Relaxed point defects in Ga2MgSnN4 (Pmn21)

Each is one defect in a periodic cell, named by the atoms that it adds and removes. Nearby atoms may have rearranged, and its site needn't be the most stable one. Unless it was free, the lattice is the bulk crystal's, which may come from another functional.

N in place of one Mg atom (Ga16Mg7N33Sn8, charge +3), loosely relaxed in r2SCAN:
64
Lattice="6.5926 5.728 -5.3276 6.5926 -5.728 -5.3276 -6.5926 5.728 -5.3276" pbc="T T T"
N 6.587 4.681 -13.865
Ga 4.892 3.806 -13.311
Ga 8.281 3.806 -13.31
N 6.587 1.061 -11.37
N 4.803 3.773 -11.365
N 8.368 3.772 -11.364
N 1.689 9.525 -11.378
N 3.28 6.771 -11.252
N 3.269 1.042 -11.248
N 9.906 1.044 -11.248
N 1.191 3.829 -11.139
Ga 4.921 1.956 -10.672
Ga 8.253 1.955 -10.671
Mg 6.586 4.709 -10.693
Ga 1.64 7.714 -10.695
Ga 1.604 1.77 -10.596
Sn 3.212 4.833 -10.615
N -0.006 4.106 -10.474
N -0.007 4.424 -9.136
N -1.649 1.899 -8.687
N 1.636 1.899 -8.688
N 4.952 1.995 -8.733
N 8.222 1.993 -8.732
N -1.689 7.73 -8.74
N 1.678 7.73 -8.739
N 3.358 -1.044 -8.557
N 9.815 -1.045 -8.557
N 6.586 -0.928 -8.641
N 3.275 4.716 -8.573
N 6.587 4.704 -8.607
Ga 5.047 -1.902 -8.074
Ga 8.125 -1.903 -8.075
Sn -0.005 6.809 -8.135
Mg 3.338 0.975 -8.01
Mg 9.836 0.974 -8.009
Ga -1.754 3.69 -8.033
Ga 1.74 3.691 -8.033
Ga 4.948 3.794 -8.005
Ga 8.225 3.793 -8.004
Mg 3.303 6.742 -8.008
Sn -0.007 0.921 -7.929
Sn 6.586 1.028 -7.941
N -1.621 3.762 -6.107
N 1.61 3.763 -6.107
N 4.893 3.797 -6.051
N 6.588 -4.764 -5.93
N -0.005 1.019 -5.868
N 3.302 1.042 -5.925
N 6.587 1.173 -5.912
N 5.387 -1.905 -5.81
Ga 4.941 1.986 -5.367
Mg -0.006 4.799 -5.398
Ga 4.979 -3.953 -5.268
Sn 3.366 -0.894 -5.288
Ga -1.642 1.95 -5.323
Ga 1.632 1.951 -5.324
Mg 6.587 4.676 -5.327
Sn -3.265 4.768 -5.344
Sn 3.255 4.769 -5.345
N -1.629 2.012 -3.347
N 1.617 2.011 -3.347
N 3.304 -1.012 -3.245
Sn -0.007 0.934 -2.69
Mg 3.278 1.015 -2.68

N in place of one Mg atom (Ga16Mg7N33Sn8, charge -1), loosely relaxed in r2SCAN:
64
Lattice="6.5926 5.728 -5.3276 6.5926 -5.728 -5.3276 -6.5926 5.728 -5.3276" pbc="T T T"
N 6.596 4.695 -13.896
Ga 4.933 3.78 -13.312
Ga 8.261 3.781 -13.274
N 1.523 3.683 -11.475
N 4.846 3.774 -11.356
N 6.531 1.106 -11.28
N 8.24 3.773 -11.344
N 1.648 9.557 -11.341
N 3.239 1.038 -11.244
N 9.797 0.984 -11.247
N 3.236 6.732 -11.238
Ga 4.897 1.957 -10.656
Ga 8.175 1.963 -10.665
Mg 6.569 4.714 -10.657
Sn 3.184 4.761 -10.662
Ga 1.61 7.728 -10.666
Ga 1.56 1.868 -10.63
N 6.685 -0.937 -8.825
N 1.622 1.936 -8.694
N -1.672 1.957 -8.651
N 4.902 1.971 -8.715
N 8.228 2.01 -8.719
N -1.678 7.716 -8.72
N 1.631 7.72 -8.714
N 9.881 -1.032 -8.568
N 3.242 4.688 -8.593
N 6.553 4.704 -8.559
N 3.367 -1.056 -8.524
Ga 8.215 -1.956 -8.155
Ga 5.116 -1.91 -8.194
N -0.025 4.688 -8.108
Sn -0.032 0.942 -7.974
Sn 6.584 0.993 -8.023
Mg 9.841 0.986 -7.999
Ga 1.631 3.745 -7.956
Ga 4.904 3.769 -7.983
Ga 8.231 3.804 -7.972
Sn -0.026 6.702 -8.047
Mg 3.257 6.714 -8.005
Mg 3.295 0.951 -7.948
Ga -1.698 3.77 -7.918
N 5.826 -1.464 -6.321
N 6.58 1.352 -6.037
N 1.703 3.604 -6.003
N -1.721 3.689 -5.955
N 4.875 3.762 -6.041
N 6.465 -4.685 -5.866
N 3.319 0.851 -5.867
N -0.033 0.986 -5.9
N 6.872 -1.251 -5.707
Mg 0.013 4.744 -5.638
Ga 4.906 1.913 -5.356
Ga 4.785 -3.73 -5.274
Sn 3.503 -1.206 -5.306
Ga 1.673 1.796 -5.313
Ga -1.683 1.886 -5.307
Sn 3.25 4.74 -5.327
Mg 6.534 4.709 -5.333
Sn -3.304 4.784 -5.298
N 1.606 1.922 -3.368
N -1.654 1.961 -3.349
N 3.286 -1.029 -3.197
Mg 3.282 0.965 -2.698
Sn -0.035 0.942 -2.619

N in place of one Mg atom (Ga16Mg7N33Sn8, charge -3), loosely relaxed in r2SCAN:
64
Lattice="6.5926 5.728 -5.3276 6.5926 -5.728 -5.3276 -6.5926 5.728 -5.3276" pbc="T T T"
N 6.62 4.706 -13.848
Ga 4.939 3.823 -13.252
Ga 8.283 3.823 -13.277
Mg 3.289 6.72 -13.282
N 1.705 9.507 -11.366
N 6.601 1.171 -11.267
N 4.957 3.836 -11.323
N 8.335 3.811 -11.321
N 9.855 1.036 -11.244
N 3.294 1.076 -11.244
N 3.335 6.745 -11.215
Ga 1.566 1.933 -10.655
Sn 3.066 4.681 -10.669
Ga 1.706 7.671 -10.676
Ga 4.959 2.033 -10.649
Ga 8.245 1.983 -10.632
Mg 6.616 4.797 -10.637
Mg 0.015 10.32 -10.597
N 6.566 -0.903 -8.803
N -1.657 1.991 -8.671
N 1.653 2.016 -8.713
N 4.977 2.047 -8.701
N 8.256 2.023 -8.686
N -1.624 7.751 -8.708
N 1.687 7.762 -8.707
N 3.315 -0.979 -8.567
N 9.9 -1.001 -8.59
N 3.354 4.765 -8.494
N 6.648 4.816 -8.547
Ga 5.021 -1.898 -8.123
Ga 8.17 -1.879 -8.099
Sn 0.017 0.984 -8.015
Mg 3.331 1.045 -8.028
Sn 6.6 0.99 -7.978
Ga 1.719 3.831 -7.973
Ga 8.26 3.841 -7.985
Ga 4.994 3.867 -7.987
N 0.036 4.751 -8.026
Mg -3.26 6.75 -8.01
Mg 3.335 6.748 -8.018
Sn 0.035 6.752 -8.032
Ga -1.614 3.797 -7.95
N 7.229 -2.559 -6.533
N 5.018 -2.092 -6.14
N -1.7 3.716 -5.992
N 1.735 3.701 -6.002
N 4.957 3.737 -6.037
N 3.355 1.008 -5.941
N 0.036 1.051 -5.941
N 6.634 1.19 -5.948
N 6.512 -4.932 -5.751
N 6.406 -1.907 -5.636
Mg 0.02 4.799 -5.637
Ga 4.948 -3.883 -5.278
Sn 3.44 -0.951 -5.331
Ga -1.635 1.902 -5.31
Ga 1.692 1.915 -5.326
Ga 4.987 1.946 -5.341
Sn -3.279 4.807 -5.323
Sn 3.336 4.769 -5.35
N -1.598 1.989 -3.376
N 1.704 1.973 -3.414
N 3.358 -1.001 -3.252
Sn 0.053 1.1 -2.509

N in place of one Mg atom (Ga16Mg7N33Sn8, charge +2, atomic moments summing to 0.8 μB), loosely relaxed in r2SCAN:
64
Lattice="6.5926 5.728 -5.3276 6.5926 -5.728 -5.3276 -6.5926 5.728 -5.3276" pbc="T T T"
N 6.587 4.678 -13.868
Ga 4.9 3.792 -13.315
Ga 8.275 3.791 -13.315
N 6.585 1.052 -11.39
N 4.806 3.774 -11.366
N 8.368 3.773 -11.366
N 1.691 9.527 -11.382
N 3.285 6.771 -11.251
N 3.264 1.045 -11.248
N 9.908 1.045 -11.248
N 1.23 3.805 -11.138
Ga 4.927 1.949 -10.688
Ga 8.245 1.948 -10.689
Mg 6.587 4.709 -10.694
Ga 1.644 7.718 -10.692
Ga 1.594 1.819 -10.601
Sn 3.192 4.824 -10.63
N -0.006 4.174 -10.478
N -0.006 4.465 -9.084
N -1.65 1.893 -8.681
N 1.638 1.894 -8.681
N 4.951 1.992 -8.741
N 8.222 1.992 -8.741
N -1.681 7.724 -8.739
N 1.669 7.723 -8.739
N 3.359 -1.049 -8.553
N 9.815 -1.048 -8.553
N 6.588 -0.935 -8.631
N 3.264 4.712 -8.58
N 6.586 4.704 -8.607
Sn -0.006 6.72 -8.186
Ga 5.048 -1.901 -8.021
Ga 8.127 -1.901 -8.021
Mg 3.331 0.973 -8.013
Mg 9.841 0.973 -8.012
Ga -1.722 3.693 -8.041
Ga 1.709 3.694 -8.041
Ga 4.938 3.793 -8.011
Ga 8.234 3.793 -8.01
Mg 3.298 6.74 -8.01
Sn -0.006 0.919 -7.934
Sn 6.587 1.024 -7.946
N -1.62 3.765 -6.104
N 1.608 3.765 -6.104
N 4.89 3.798 -6.055
N 6.587 -4.768 -5.922
N -0.005 1.018 -5.867
N 3.297 1.042 -5.924
N 6.587 1.178 -5.918
N 5.35 -1.923 -5.81
Ga 4.937 1.99 -5.364
Mg -0.006 4.8 -5.387
Ga 4.987 -3.911 -5.273
Sn 3.389 -0.905 -5.302
Ga -1.642 1.955 -5.32
Ga 1.632 1.954 -5.319
Mg 6.586 4.685 -5.333
Sn -3.263 4.775 -5.342
Sn 3.251 4.775 -5.342
N 3.315 -1.017 -3.252
N -1.628 2.015 -3.341
N 1.617 2.015 -3.34
Sn -0.006 0.937 -2.677
Mg 3.282 1.011 -2.683

N in place of one Mg atom (Ga16Mg7N33Sn8, charge +4, atomic moments summing to 0.7 μB), loosely relaxed in r2SCAN:
64
Lattice="6.5926 5.728 -5.3276 6.5926 -5.728 -5.3276 -6.5926 5.728 -5.3276" pbc="T T T"
N 6.587 4.68 -13.866
Ga 4.898 3.807 -13.311
Ga 8.276 3.808 -13.311
N 4.81 3.758 -11.369
N 8.364 3.759 -11.369
N 1.67 9.505 -11.376
N 6.587 1.049 -11.321
N 3.288 6.75 -11.253
N 3.258 1.031 -11.246
N 9.916 1.032 -11.245
N 1.194 3.859 -11.148
Ga 4.901 1.949 -10.673
Ga 8.273 1.951 -10.673
Mg 6.587 4.703 -10.694
Ga 1.724 7.725 -10.654
Ga 1.597 1.776 -10.597
Sn 3.233 4.815 -10.607
Mg -0.006 10.42 -10.648
N -0.006 4.162 -10.491
N -0.006 4.473 -9.146
N -1.642 1.91 -8.693
N 1.63 1.91 -8.693
N 4.932 1.998 -8.733
N 8.241 1.998 -8.732
N -1.679 7.709 -8.721
N 1.668 7.709 -8.722
N 3.351 -1.052 -8.559
N 9.822 -1.052 -8.559
N 6.585 -0.949 -8.631
N 3.281 4.714 -8.568
N 6.586 4.698 -8.605
Ga 5.032 -1.914 -8.063
Ga 8.139 -1.913 -8.065
Sn 6.586 1.019 -8.079
Sn -0.005 6.809 -8.059
Mg 3.321 0.969 -8.012
Mg 9.853 0.968 -8.012
Ga -1.755 3.695 -8.035
Ga 1.742 3.695 -8.034
Ga 4.949 3.798 -8.004
Ga 8.224 3.798 -8.005
Mg 3.313 6.734 -7.999
Sn -0.006 0.924 -7.932
N -1.63 3.756 -6.108
N 1.619 3.756 -6.108
N 6.587 1.32 -5.997
N 4.911 3.776 -6.047
N 6.587 -4.753 -5.937
N -0.007 1.011 -5.872
N 3.292 1.022 -5.926
N 5.386 -1.87 -5.821
Mg -0.006 4.769 -5.397
Ga 4.984 -3.95 -5.27
Sn 3.349 -0.913 -5.28
Ga -1.633 1.947 -5.323
Ga 1.621 1.945 -5.323
Ga 4.857 1.996 -5.325
Sn -3.27 4.762 -5.343
Sn 3.259 4.762 -5.343
N -1.63 2.009 -3.351
N 1.618 2.008 -3.351
N 3.299 -1.014 -3.241
Sn -0.006 0.933 -2.695
Mg 3.268 1.005 -2.672

N in place of one Mg atom (Ga16Mg7N33Sn8, charge -2, atomic moments summing to 0.7 μB), loosely relaxed in r2SCAN:
64
Lattice="6.5926 5.728 -5.3276 6.5926 -5.728 -5.3276 -6.5926 5.728 -5.3276" pbc="T T T"
N 6.613 4.717 -13.848
Ga 8.283 3.823 -13.282
Mg 3.295 6.722 -13.278
Ga 4.936 3.82 -13.245
N 1.7 9.504 -11.361
N 6.606 1.166 -11.263
N 4.96 3.832 -11.319
N 8.349 3.806 -11.327
N 9.87 1.03 -11.235
N 3.293 1.08 -11.241
N 3.332 6.736 -11.212
Ga 1.597 1.962 -10.658
Ga 1.701 7.665 -10.672
Ga 4.966 2.032 -10.642
Ga 8.247 1.983 -10.629
Sn 3.096 4.684 -10.633
Mg 6.622 4.786 -10.647
Mg 0.022 10.343 -10.599
N 6.564 -0.9 -8.805
N -1.646 1.99 -8.686
N 1.652 2.021 -8.714
N 4.974 2.042 -8.694
N 8.263 2.017 -8.685
N -1.627 7.754 -8.704
N 1.684 7.762 -8.703
N 3.323 -0.982 -8.569
N 9.868 -1.014 -8.562
N 6.644 4.787 -8.555
N 3.357 4.763 -8.472
Ga 8.137 -1.902 -8.171
Ga 5.021 -1.908 -8.143
N 0.032 4.75 -8.055
Sn 0.022 0.99 -8.006
Mg 3.328 1.043 -8.026
Sn 6.603 0.999 -7.98
Ga 1.715 3.835 -7.965
Ga 8.263 3.83 -7.98
Ga 4.99 3.856 -7.971
Mg 3.327 6.747 -8.016
Mg -3.257 6.751 -8.005
Sn 0.032 6.753 -8.029
Ga -1.616 3.797 -7.947
N 7.228 -2.517 -6.547
N 5.034 -2.059 -6.14
N -1.704 3.72 -5.989
N 1.727 3.705 -5.991
N 4.957 3.752 -6.016
N 3.355 1.009 -5.939
N 0.035 1.051 -5.936
N 6.63 1.172 -5.945
N 6.546 -4.9 -5.786
N 6.411 -1.866 -5.671
Mg 0.014 4.802 -5.638
Ga 4.949 -3.907 -5.289
Sn 3.426 -0.94 -5.311
Ga -1.64 1.901 -5.312
Ga 1.69 1.91 -5.33
Ga 4.99 1.949 -5.334
Sn -3.287 4.808 -5.325
Sn 3.325 4.764 -5.334
N -1.6 1.98 -3.372
N 1.691 1.957 -3.407
N 3.354 -1.001 -3.24
Sn 0.042 1.051 -2.545

N in place of one Ga atom (Ga15Mg8N33Sn8, charge +2), loosely relaxed in r2SCAN:
64
Lattice="6.5926 5.728 -5.3276 6.5926 -5.728 -5.3276 -6.5926 5.728 -5.3276" pbc="T T T"
N 6.586 4.712 -13.921
Ga 4.935 3.77 -13.322
Ga 8.25 3.788 -13.316
Mg 3.258 6.7 -13.286
N 4.937 3.723 -11.37
N 8.24 3.754 -11.365
N 1.692 9.464 -11.369
N 3.503 0.929 -11.273
N 6.684 1.007 -11.235
N 9.937 0.993 -11.245
N 1.503 3.383 -11.177
N 3.272 6.635 -11.198
Ga 5 1.883 -10.67
Ga 8.27 1.951 -10.652
Sn 3.31 4.65 -10.603
Mg 6.595 4.73 -10.647
Ga 1.655 7.663 -10.639
Mg 0.081 10.456 -10.648
N 1.086 2.289 -10.485
N 1.41 2.144 -9.17
N -1.686 1.989 -8.677
N 4.992 2.035 -8.708
N 8.252 1.998 -8.704
N -1.634 7.719 -8.74
N 1.654 7.712 -8.694
N 3.284 -1.023 -8.589
N -0.033 4.747 -8.591
N 3.302 4.688 -8.553
N 6.601 -1.021 -8.542
N 9.845 -1.049 -8.526
N 6.611 4.784 -8.494
Mg 3.319 1.008 -8.204
Ga 8.205 -1.996 -8.067
Ga 4.918 -1.923 -7.996
Sn -0.079 0.935 -8.027
Sn 6.61 0.991 -8.006
Ga -1.673 3.815 -7.966
Ga 8.278 3.801 -7.984
Ga 1.616 3.924 -8.014
Mg -3.247 6.713 -7.954
Sn -0.003 6.735 -7.978
Mg 3.313 6.725 -8.02
Ga 4.973 3.812 -7.948
N 3.3 1.058 -6.051
N 1.656 3.73 -6.09
N 4.906 -1.955 -6.045
N 0.039 1.009 -5.964
N -1.641 3.659 -6.031
N 4.971 3.81 -6.004
N 6.607 1.036 -5.93
N 6.842 -4.36 -5.727
Sn 3.261 -0.904 -5.366
Ga 1.676 1.927 -5.381
Ga 4.954 1.961 -5.359
Mg -0.012 4.718 -5.356
Sn -3.251 4.763 -5.355
Ga 4.812 -3.684 -5.257
Mg 6.489 -0.919 -5.329
Ga -1.639 1.884 -5.321
Sn 3.287 4.747 -5.313
N 1.706 1.963 -3.423
N 3.302 -1.009 -3.29
N -1.601 1.976 -3.347
Sn 0.078 1.042 -2.659

N in place of one Ga atom (Ga15Mg8N33Sn8, charge -2), loosely relaxed in r2SCAN:
64
Lattice="6.5926 5.728 -5.3276 6.5926 -5.728 -5.3276 -6.5926 5.728 -5.3276" pbc="T T T"
N 6.575 4.721 -13.875
Ga 4.915 3.81 -13.258
Ga 8.237 3.82 -13.313
Mg 3.314 6.729 -13.299
N 1.548 3.115 -11.672
N 3.595 0.898 -11.407
N 8.238 3.782 -11.358
N 1.668 9.508 -11.354
N 4.815 3.806 -11.31
N 6.617 1.091 -11.214
N 9.799 1.074 -11.211
N 3.344 6.828 -11.227
N 1.617 2.08 -11.138
Mg 6.535 4.757 -10.697
Ga 4.925 1.972 -10.646
Ga 8.216 1.978 -10.619
Mg 0.102 4.73 -10.607
Sn 3.105 4.837 -10.554
Ga 1.695 7.693 -10.641
N -1.651 2.003 -8.704
N 4.976 1.982 -8.686
N 8.249 1.99 -8.664
N -1.634 7.738 -8.695
N 1.645 7.731 -8.686
N 3.307 -1.014 -8.572
N 6.607 -0.995 -8.572
N 9.876 -1.019 -8.59
N 6.617 4.686 -8.621
N 0.007 4.748 -8.532
N 1.692 2.032 -8.42
N 3.365 4.769 -8.43
Ga 8.236 -2.001 -8.321
Sn 0.034 1.014 -8.052
Ga 4.953 -1.93 -7.987
Mg 3.309 1.008 -8.018
Sn 6.611 0.989 -7.967
Ga -1.636 3.799 -7.963
Ga 4.979 3.797 -7.971
Ga 8.248 3.81 -7.983
Sn -0.005 6.735 -7.957
Mg 3.322 6.776 -7.962
Ga 1.682 3.816 -7.913
N 6.136 -4.978 -6.014
N 5.003 -1.952 -6.026
N 4.952 3.671 -6.021
N -1.623 3.752 -6.022
N -0.018 1.011 -5.941
N 3.338 0.979 -5.907
N 6.627 1.019 -5.892
N 1.67 3.805 -5.926
Ga 1.642 1.9 -5.433
Mg -0.013 4.804 -5.364
Sn 3.371 4.812 -5.383
Ga 4.895 -3.791 -5.331
Sn 3.317 -0.984 -5.334
Ga 4.952 1.907 -5.306
Ga -1.614 1.952 -5.331
Mg 6.574 4.692 -5.313
Sn -3.27 4.798 -5.339
N 1.618 1.887 -3.471
N -1.627 2.02 -3.387
N 3.309 -1.048 -3.268
Mg 3.309 0.967 -2.725
Sn -0.041 0.924 -2.642

N in place of one Ga atom (Ga15Mg8N33Sn8, charge -4), loosely relaxed in r2SCAN:
64
Lattice="6.5926 5.728 -5.3276 6.5926 -5.728 -5.3276 -6.5926 5.728 -5.3276" pbc="T T T"
N 6.595 4.683 -13.88
Ga 4.909 3.787 -13.316
Ga 8.231 3.773 -13.288
Mg 3.243 6.537 -13.17
N 4.874 3.701 -11.356
N 1.668 9.417 -11.368
N 3.571 0.844 -11.301
N 6.66 1.055 -11.272
N 9.818 1.061 -11.319
N 8.233 3.749 -11.332
N 3.365 6.66 -11.073
Mg 6.535 4.749 -10.715
Mg 0 10.371 -10.65
Ga 4.996 1.867 -10.62
Ga 8.238 1.924 -10.607
Mg 0.14 4.456 -10.57
Sn 3.064 4.478 -10.614
Ga 1.683 7.581 -10.641
N 1.584 2.984 -9.973
N 9.97 -1.055 -8.77
N 6.468 -1.035 -8.805
N 1.734 2.119 -8.761
N -1.715 1.941 -8.7
N 5.085 1.921 -8.66
N -1.692 7.712 -8.706
N 1.627 7.703 -8.686
N 3.275 -1.062 -8.559
N 8.264 1.911 -8.648
N 6.641 4.714 -8.618
N -0.086 4.743 -8.453
N 3.394 4.727 -8.475
Ga 8.223 -1.89 -8.217
Sn 0.049 1.015 -8.167
Mg 3.339 1.008 -8.133
Mg 3.331 6.729 -8.094
Ga 4.96 -1.961 -8.022
Ga -1.709 3.748 -7.969
Ga 5.018 3.745 -8.009
Ga 8.237 3.74 -8
Ga 1.661 3.889 -7.99
Sn -0.045 6.73 -8.005
Mg -3.307 6.706 -7.94
Sn 6.708 0.771 -7.834
N 8.154 -0.913 -6.657
N 4.961 3.677 -6.071
N 4.949 -1.99 -6.05
N 0.04 1.009 -6.023
N 3.27 1.003 -5.984
N -1.671 3.64 -6.044
N 1.669 3.765 -6.014
N 6.307 -4.924 -5.886
N 6.528 1.029 -5.78
Mg -0.05 4.758 -5.501
Sn 3.368 4.802 -5.477
Sn 3.308 -0.966 -5.357
Ga 1.631 1.929 -5.358
Ga 4.885 -3.824 -5.344
Ga -1.61 1.86 -5.319
Ga 4.904 1.922 -5.326
Sn -3.278 4.719 -5.331
N -1.571 1.963 -3.365
N 1.645 1.956 -3.385
N 3.271 -1.043 -3.28
Sn 0.023 0.949 -2.535

N in place of one Ga atom (Ga15Mg8N33Sn8, charge +3, atomic moments summing to 0.7 μB), loosely relaxed in r2SCAN:
64
Lattice="6.5926 5.728 -5.3276 6.5926 -5.728 -5.3276 -6.5926 5.728 -5.3276" pbc="T T T"
N 6.583 4.714 -13.917
Ga 4.931 3.779 -13.32
Ga 8.234 3.788 -13.306
N 3.63 0.862 -11.354
N 4.926 3.74 -11.364
N 8.232 3.751 -11.36
N 1.665 9.465 -11.372
N 6.656 1.002 -11.244
N 9.924 0.991 -11.239
N 1.533 3.371 -11.189
N 3.27 6.661 -11.211
Mg 6.595 4.751 -10.65
Ga 5.065 1.952 -10.631
Ga 8.263 1.95 -10.649
Sn 3.307 4.687 -10.601
Ga 1.644 7.655 -10.64
Mg 0.052 10.448 -10.643
N 1.128 2.265 -10.502
N 1.452 2.12 -9.182
N -1.677 1.993 -8.682
N 4.967 2.028 -8.698
N 8.237 2 -8.705
N -1.623 7.723 -8.728
N 1.66 7.72 -8.698
N 3.276 -1 -8.576
N -0.025 4.74 -8.6
N 3.299 4.699 -8.555
N 9.841 -1.051 -8.523
N 6.597 -1.016 -8.537
N 6.601 4.784 -8.499
Ga 8.201 -1.99 -8.057
Mg 3.322 1.01 -8.098
Ga 4.924 -1.92 -7.991
Sn -0.074 0.938 -8.034
Sn 6.606 0.99 -7.996
Mg 9.85 0.976 -7.973
Ga -1.664 3.816 -7.981
Ga 8.264 3.802 -7.992
Ga 1.623 3.921 -8.017
Sn 0.012 6.73 -7.998
Mg 3.311 6.731 -8.012
Ga 4.961 3.821 -7.945
N 1.656 3.728 -6.096
N 4.907 -1.964 -6.046
N 0.029 1.027 -5.97
N 3.296 1.048 -5.997
N -1.642 3.691 -6.035
N 4.959 3.8 -6.005
N 6.601 1.032 -5.925
N 6.865 -4.376 -5.738
Sn 3.261 -0.925 -5.356
Ga 1.662 1.935 -5.375
Ga 4.807 -3.691 -5.26
Mg 6.494 -0.93 -5.338
Ga -1.642 1.893 -5.328
Ga 4.957 1.962 -5.347
Sn -3.277 4.672 -5.312
Mg 0.002 4.715 -5.346
Sn 3.283 4.744 -5.309
N -1.615 1.989 -3.357
N 1.68 1.972 -3.418
N 3.301 -1.016 -3.277
Sn 0.054 1.041 -2.668
Mg 3.33 0.99 -2.743

N in place of one Ga atom (Ga15Mg8N33Sn8, charge +1, atomic moments summing to 0.7 μB), loosely relaxed in r2SCAN:
64
Lattice="6.5926 5.728 -5.3276 6.5926 -5.728 -5.3276 -6.5926 5.728 -5.3276" pbc="T T T"
N 6.587 4.73 -13.919
Ga 4.938 3.787 -13.321
Ga 8.246 3.797 -13.318
Mg 3.266 6.7 -13.287
N 4.941 3.727 -11.368
N 8.235 3.757 -11.365
N 1.685 9.462 -11.367
N 3.521 0.923 -11.287
N 6.692 1.007 -11.233
N 9.945 0.999 -11.243
N 1.474 3.458 -11.177
N 3.27 6.625 -11.195
Ga 5.008 1.888 -10.671
Ga 8.285 1.951 -10.651
Mg 6.589 4.74 -10.653
Mg 0.081 10.493 -10.653
Sn 3.276 4.622 -10.618
Ga 1.653 7.656 -10.641
N 1.161 2.24 -10.509
N 1.486 2.098 -9.135
N -1.691 1.992 -8.677
N 4.991 2.031 -8.707
N 8.251 1.994 -8.699
N -1.631 7.729 -8.742
N 1.653 7.714 -8.693
N 3.286 -1.019 -8.592
N -0.046 4.75 -8.579
N 3.29 4.681 -8.56
N 9.839 -1.05 -8.525
N 6.606 -1.026 -8.544
N 6.605 4.784 -8.505
Mg 3.278 1.035 -8.245
Ga 8.207 -2.006 -7.993
Ga 4.92 -1.923 -7.994
Sn -0.05 0.973 -8.044
Sn 6.605 0.983 -8.005
Ga -1.684 3.81 -7.968
Ga 4.964 3.816 -7.955
Ga 8.266 3.8 -7.986
Ga 1.601 3.879 -8.033
Mg -3.246 6.717 -7.961
Sn -0.004 6.732 -7.978
Mg 3.313 6.717 -8.021
N 3.292 1.066 -6.054
N 1.655 3.731 -6.093
N 4.894 -1.943 -6.045
N 0.041 1.014 -5.966
N -1.645 3.654 -6.027
N 4.972 3.817 -6.006
N 6.601 1.031 -5.928
N 6.793 -4.379 -5.734
Sn 3.26 -0.9 -5.371
Ga 1.67 1.935 -5.365
Ga 4.952 1.965 -5.364
Mg -0.009 4.713 -5.354
Sn -3.253 4.762 -5.357
Ga 4.871 -3.695 -5.274
Mg 6.496 -0.94 -5.322
Ga -1.639 1.872 -5.318
Sn 3.281 4.751 -5.311
N 1.699 1.965 -3.409
N 3.29 -1.006 -3.29
N -1.596 1.97 -3.342
Sn 0.081 1.037 -2.619

N in place of one Ga atom (Ga15Mg8N33Sn8, charge -1, atomic moments summing to 0.7 μB), loosely relaxed in r2SCAN:
64
Lattice="6.5926 5.728 -5.3276 6.5926 -5.728 -5.3276 -6.5926 5.728 -5.3276" pbc="T T T"
N 6.585 4.707 -13.894
Ga 4.948 3.794 -13.312
Ga 8.238 3.8 -13.323
N 3.509 0.981 -11.374
N 1.748 3.598 -11.45
N 8.246 3.747 -11.368
N 1.656 9.471 -11.361
N 4.936 3.755 -11.35
N 6.615 1.038 -11.23
N 9.812 1.028 -11.229
N 3.285 6.731 -11.246
N 1.744 2.392 -11.043
Mg 6.604 4.757 -10.688
Ga 4.961 1.926 -10.645
Ga 8.221 1.944 -10.635
Mg -0.018 4.693 -10.634
Sn 3.371 4.798 -10.577
Ga 1.656 7.67 -10.637
N -1.666 1.993 -8.703
N 4.973 1.977 -8.69
N 8.237 1.98 -8.679
N -1.632 7.718 -8.707
N 1.64 7.706 -8.692
N 3.291 -1.02 -8.586
N 6.585 -1.01 -8.576
N 9.891 -1.027 -8.581
N 0.007 4.721 -8.568
N 6.599 4.707 -8.606
N 1.68 2.004 -8.465
N 3.313 4.716 -8.524
Ga 8.233 -1.962 -8.191
Sn 0.027 1 -8.064
Ga 4.924 -1.947 -8.006
Mg 3.297 0.999 -8.015
Sn 6.602 0.968 -7.978
Mg 9.895 0.989 -8.007
Ga -1.661 3.788 -7.979
Ga 4.98 3.782 -7.966
Ga 8.234 3.8 -7.989
Sn -0.008 6.702 -7.975
Mg 3.303 6.744 -7.976
Ga 1.643 3.77 -7.926
N 6.268 -4.891 -5.96
N 4.945 -1.986 -6.048
N -1.679 3.747 -6.033
N 4.936 3.682 -6.026
N 1.655 3.787 -5.959
N -0.035 1.011 -5.938
N 3.311 0.987 -5.9
N 6.624 0.972 -5.899
Ga 1.623 1.914 -5.393
Mg -0.029 4.757 -5.358
Sn 3.336 4.781 -5.352
Ga 4.898 -3.813 -5.333
Sn 3.298 -0.985 -5.336
Ga -1.632 1.947 -5.331
Ga 4.947 1.893 -5.318
Mg 6.577 4.71 -5.331
Sn -3.315 4.828 -5.348
N 1.612 1.945 -3.418
N -1.649 1.988 -3.394
N 3.289 -1.038 -3.264
Mg 3.291 0.988 -2.72
Sn -0.026 0.957 -2.606
